Relaxed structures: I41/amd TiO2(101) on P-6m2 GaSe(0001)

4 cells of TiO2(101) on 6 of GaSe(0001), with [010] along [11-20]; the film is strained by −0.7% and −4.6% in the plane and +2.9% along its normal. The learned potential PET-MAD placed the film on the substrate, for up to three pairs of terminations. DFT then relaxed up to 6 Å on each side of the interface, with the rest of the substrate held and the rest of the film rigid, and the same atoms of each slab alone.

The strained slab of I41/amd TiO2(101) alone (96 O and 48 Ti atoms), relaxed in r2SCAN+rVV10:
144
Lattice="3.7598 0 0 0 19.5365 0 0 0 33.6" pbc="T T F"
O 2.614 0.574 6.64
O 0.734 5.458 6.64
O 2.614 10.343 6.64
O 0.734 15.227 6.64
O 2.614 3.37 7.206
O 0.734 8.255 7.206
O 2.614 13.139 7.206
O 0.734 18.023 7.206
Ti 0.734 3.847 7.42
Ti 2.614 8.731 7.42
Ti 0.734 13.615 7.42
Ti 2.614 18.5 7.42
Ti 2.614 1.646 8.163
O 0.734 1.971 8.155
Ti 0.734 6.53 8.163
O 2.614 6.856 8.155
Ti 2.615 11.414 8.163
O 0.734 11.739 8.155
Ti 0.734 16.298 8.163
O 2.614 16.624 8.155
O 0.734 4.681 9.003
O 2.614 9.565 9.003
O 0.734 14.449 9.003
O 2.614 19.333 9.003
O 2.615 2.025 10.179
O 0.735 6.909 10.179
O 2.615 11.793 10.179
O 0.735 16.677 10.179
Ti 2.615 0.288 10.9
Ti 0.735 5.172 10.9
Ti 2.615 10.056 10.9
Ti 0.736 14.941 10.9
O 2.615 4.808 11.024
O 0.735 9.692 11.024
O 2.615 14.576 11.024
O 0.735 19.46 11.024
O 0.735 3.358 11.763
O 2.615 8.242 11.763
O 0.735 13.126 11.763
O 2.615 18.01 11.763
Ti 2.615 3.043 11.903
Ti 0.735 7.927 11.903
Ti 2.615 12.812 11.903
Ti 0.735 17.696 11.903
O 2.614 1.233 12.563
O 0.734 6.117 12.563
O 2.614 11.001 12.563
O 0.734 15.885 12.563
O 2.616 3.389 13.796
O 0.737 8.274 13.796
O 2.616 13.158 13.796
O 0.737 18.042 13.796
Ti 2.621 1.578 14.451
Ti 0.741 6.462 14.451
Ti 2.621 11.346 14.451
Ti 0.741 16.23 14.451
O 0.735 1.259 14.631
O 2.615 6.143 14.631
O 0.735 11.027 14.631
O 2.615 15.911 14.631
O 0.736 4.697 15.347
O 2.616 9.581 15.347
O 0.736 14.465 15.347
O 2.616 19.349 15.347
Ti 2.615 4.378 15.521
Ti 0.735 9.262 15.521
Ti 2.615 14.146 15.521
Ti 0.735 19.03 15.521
O 2.614 2.567 16.181
O 0.734 7.451 16.181
O 2.614 12.335 16.181
O 0.734 17.22 16.181
O 2.616 4.724 17.414
O 0.737 9.608 17.414
O 2.616 14.492 17.414
O 0.737 19.376 17.414
Ti 2.621 2.912 18.068
Ti 0.741 7.796 18.068
Ti 2.621 12.681 18.068
Ti 0.741 17.565 18.068
O 0.735 2.593 18.248
O 2.615 7.477 18.248
O 0.735 12.361 18.248
O 2.615 17.245 18.248
O 2.616 1.147 18.964
O 0.736 6.031 18.964
O 2.616 10.916 18.964
O 0.736 15.8 18.964
Ti 0.735 0.828 19.139
Ti 2.615 5.712 19.139
Ti 0.735 10.596 19.139
Ti 2.615 15.48 19.139
O 2.614 3.902 19.799
O 0.734 8.786 19.799
O 2.614 13.67 19.799
O 0.734 18.554 19.799
O 0.737 1.174 21.032
O 2.616 6.058 21.032
O 0.737 10.942 21.032
O 2.616 15.826 21.032
Ti 2.621 4.247 21.686
Ti 0.741 9.131 21.686
Ti 2.621 14.015 21.686
Ti 0.741 18.899 21.686
O 0.735 3.927 21.866
O 2.615 8.812 21.866
O 0.735 13.696 21.866
O 2.615 18.58 21.866
O 2.616 2.472 22.559
O 0.736 7.356 22.559
O 2.616 12.24 22.559
O 0.736 17.124 22.559
Ti 0.739 2.117 22.698
Ti 2.619 7.002 22.698
Ti 0.739 11.886 22.698
Ti 2.619 16.77 22.698
O 0.733 0.377 23.413
O 2.613 5.261 23.413
O 0.733 10.145 23.413
O 2.613 15.029 23.413
O 0.736 2.598 24.594
O 2.616 7.482 24.594
O 0.736 12.367 24.594
O 2.616 17.251 24.594
O 2.615 0.416 25.432
Ti 0.736 0.751 25.43
O 0.735 5.3 25.432
Ti 2.615 5.635 25.43
O 2.615 10.184 25.432
Ti 0.736 10.519 25.43
O 0.735 15.069 25.432
Ti 2.615 15.403 25.43
Ti 0.735 3.441 26.173
Ti 2.615 8.325 26.173
Ti 0.735 13.209 26.173
Ti 2.615 18.093 26.173
O 2.615 3.909 26.404
O 0.735 8.793 26.404
O 2.615 13.677 26.404
O 0.735 18.561 26.404
O 0.733 1.816 26.95
O 2.613 6.7 26.95
O 0.733 11.584 26.95
O 2.613 16.468 26.95

The interface (48 Ga, 96 O, 48 Se and 48 Ti atoms), relaxed in r2SCAN+rVV10:
240
Lattice="3.7598 0 0 0 19.5365 0 0 0 67.2" pbc="T T F"
Se 3.759 0.003 7.656
Se 1.879 3.259 7.656
Se 3.759 6.515 7.656
Se 1.879 9.771 7.656
Se 3.759 13.027 7.656
Se 1.879 16.284 7.656
Ga 3.758 2.173 8.818
Ga 1.878 5.429 8.818
Ga 3.758 8.685 8.818
Ga 1.878 11.941 8.818
Ga 3.758 15.198 8.818
Ga 1.878 18.454 8.818
Ga 0.001 2.171 11.258
Ga 1.881 5.427 11.258
Ga 0.001 8.683 11.258
Ga 1.881 11.939 11.258
Ga 0.001 15.195 11.258
Ga 1.881 18.451 11.258
Se 0 0 12.419
Se 1.88 3.256 12.419
Se 0 6.512 12.419
Se 1.88 9.768 12.419
Se 0 13.024 12.419
Se 1.88 16.28 12.419
Se 1.88 1.085 15.686
Se 0 4.341 15.686
Se 1.88 7.597 15.686
Se 0 10.854 15.686
Se 1.88 14.11 15.686
Se 0 17.366 15.686
Ga 0 0 16.845
Ga 1.88 3.256 16.845
Ga 0 6.512 16.845
Ga 1.88 9.768 16.845
Ga 0 13.024 16.845
Ga 1.88 16.28 16.845
Ga 0 0 19.276
Ga 1.88 3.256 19.276
Ga 0 6.512 19.276
Ga 1.88 9.768 19.276
Ga 0 13.024 19.276
Ga 1.88 16.28 19.276
Se 1.88 1.085 20.435
Se 0 4.341 20.435
Se 1.88 7.597 20.435
Se 0 10.854 20.435
Se 1.88 14.11 20.435
Se 0 17.366 20.435
Se 0 0 23.701
Se 1.88 3.256 23.701
Se 0 6.512 23.701
Se 1.88 9.768 23.701
Se 0 13.024 23.701
Se 1.88 16.28 23.701
Ga 0 2.171 24.859
Ga 1.88 5.427 24.859
Ga 0 8.683 24.859
Ga 1.88 11.939 24.859
Ga 0 15.195 24.859
Ga 1.88 18.451 24.859
Ga 0 2.171 27.29
Ga 1.88 5.427 27.29
Ga 0 8.683 27.29
Ga 1.88 11.939 27.29
Ga 0 15.195 27.29
Ga 1.88 18.451 27.29
Se 0 0 28.448
Se 1.88 3.256 28.448
Se 0 6.512 28.448
Se 1.88 9.768 28.448
Se 0 13.024 28.448
Se 1.88 16.28 28.448
Se 1.88 1.085 31.714
Se 0 4.341 31.714
Se 1.88 7.597 31.714
Se 0 10.854 31.714
Se 1.88 14.11 31.714
Se 0 17.366 31.714
Ga 3.757 6.51 32.844
Ga 3.755 0.003 32.877
Ga 1.875 3.256 32.874
Ga 1.884 9.773 32.883
Ga 0.005 13.025 32.889
Ga 1.883 16.28 32.863
Ga 3.723 6.496 35.247
Ga 1.835 3.263 35.305
Ga 1.9 9.767 35.334
Ga 0.042 13.043 35.339
Ga 1.914 16.28 35.284
Ga 3.74 19.534 35.317
Se 3.709 4.361 36.435
Se 1.843 7.56 36.404
Se 0.035 17.355 36.444
Se 1.847 1.092 36.478
Se 0.034 10.855 36.507
Se 1.928 14.134 36.483
O 0.563 13.244 39.227
O 2.458 18.129 39.243
O 0.641 3.461 39.253
O 2.506 8.379 39.263
O 2.501 1.382 39.842
O 0.618 6.268 39.797
O 2.459 11.152 39.806
O 0.582 16.031 39.795
Ti 0.619 1.848 40.032
Ti 2.498 6.753 40.015
Ti 0.58 11.623 39.988
Ti 2.461 16.508 40.011
O 2.46 14.633 40.746
Ti 0.625 4.543 40.77
O 2.5 4.872 40.751
Ti 2.468 9.441 40.79
O 0.589 9.763 40.769
Ti 0.577 14.304 40.762
Ti 2.493 19.188 40.778
O 0.611 19.508 40.76
O 0.609 2.689 41.611
O 2.476 7.569 41.609
O 0.589 12.457 41.586
O 2.481 17.33 41.602
O 2.483 0.022 42.783
O 0.609 4.912 42.782
O 2.476 9.793 42.789
O 0.59 14.678 42.778
Ti 0.601 3.17 43.503
Ti 2.48 8.049 43.504
Ti 0.597 12.938 43.489
Ti 2.478 17.819 43.501
O 2.482 2.807 43.63
O 0.599 7.69 43.63
O 2.476 12.573 43.617
O 0.599 17.459 43.625
O 0.601 1.356 44.363
O 2.48 6.24 44.366
O 0.597 11.127 44.362
O 2.478 16.009 44.364
Ti 2.479 1.041 44.506
Ti 0.599 5.925 44.506
Ti 2.479 10.809 44.506
Ti 0.599 15.693 44.506
O 0.598 4.114 45.166
O 2.478 8.998 45.166
O 0.598 13.882 45.166
O 2.478 18.767 45.166
O 2.48 1.387 46.399
O 0.601 6.271 46.399
O 2.48 11.155 46.399
O 0.601 16.039 46.399
Ti 0.605 4.459 47.053
Ti 2.485 9.343 47.053
Ti 0.605 14.227 47.053
Ti 2.485 19.112 47.053
O 2.479 4.14 47.233
O 0.599 9.024 47.233
O 2.479 13.908 47.233
O 0.599 18.792 47.233
O 0.6 2.694 47.949
O 2.48 7.578 47.949
O 0.6 12.462 47.949
O 2.48 17.347 47.949
Ti 2.479 2.375 48.123
Ti 0.599 7.259 48.123
Ti 2.479 12.143 48.123
Ti 0.599 17.027 48.123
O 2.478 0.565 48.783
O 0.598 5.449 48.783
O 2.478 10.333 48.783
O 0.598 15.217 48.783
O 2.48 2.721 50.016
O 0.601 7.605 50.016
O 2.48 12.489 50.016
O 0.601 17.373 50.016
Ti 2.485 0.909 50.671
Ti 0.605 5.794 50.671
Ti 2.485 10.678 50.671
Ti 0.605 15.562 50.671
O 0.599 0.59 50.851
O 2.479 5.474 50.851
O 0.599 10.359 50.851
O 2.479 15.243 50.851
O 0.6 4.029 51.567
O 2.48 8.913 51.567
O 0.6 13.797 51.567
O 2.48 18.681 51.567
Ti 2.479 3.709 51.741
Ti 0.599 8.594 51.741
Ti 2.479 13.478 51.741
Ti 0.599 18.362 51.741
O 2.478 1.899 52.401
O 0.598 6.783 52.401
O 2.478 11.667 52.401
O 0.598 16.551 52.401
O 2.48 4.055 53.634
O 0.601 8.94 53.634
O 2.48 13.824 53.634
O 0.601 18.708 53.634
Ti 2.485 2.244 54.288
Ti 0.605 7.128 54.288
Ti 2.485 12.012 54.288
Ti 0.605 16.896 54.288
O 0.599 1.925 54.468
O 2.479 6.809 54.468
O 0.599 11.693 54.468
O 2.479 16.577 54.468
O 2.48 0.469 55.161
O 0.6 5.353 55.161
O 2.48 10.237 55.161
O 0.6 15.121 55.161
Ti 0.602 0.115 55.3
Ti 2.482 4.999 55.3
Ti 0.602 9.883 55.3
Ti 2.482 14.767 55.3
O 2.477 3.258 56.015
O 0.597 8.143 56.015
O 2.477 13.027 56.015
O 0.597 17.911 56.015
O 0.6 0.596 57.196
O 2.479 5.48 57.196
O 0.6 10.364 57.196
O 2.479 15.248 57.196
O 0.598 3.297 58.035
Ti 2.479 3.632 58.032
O 2.478 8.182 58.035
Ti 0.599 8.517 58.032
O 0.598 13.066 58.035
Ti 2.479 13.401 58.032
O 2.478 17.95 58.035
Ti 0.599 18.285 58.032
Ti 0.599 1.438 58.775
Ti 2.478 6.322 58.775
Ti 0.599 11.206 58.775
Ti 2.478 16.09 58.775
O 2.478 1.906 59.007
O 0.598 6.79 59.007
O 2.478 11.674 59.007
O 0.598 16.558 59.007
O 2.477 4.697 59.553
O 0.597 9.582 59.553
O 2.477 14.466 59.553
O 0.597 19.35 59.553
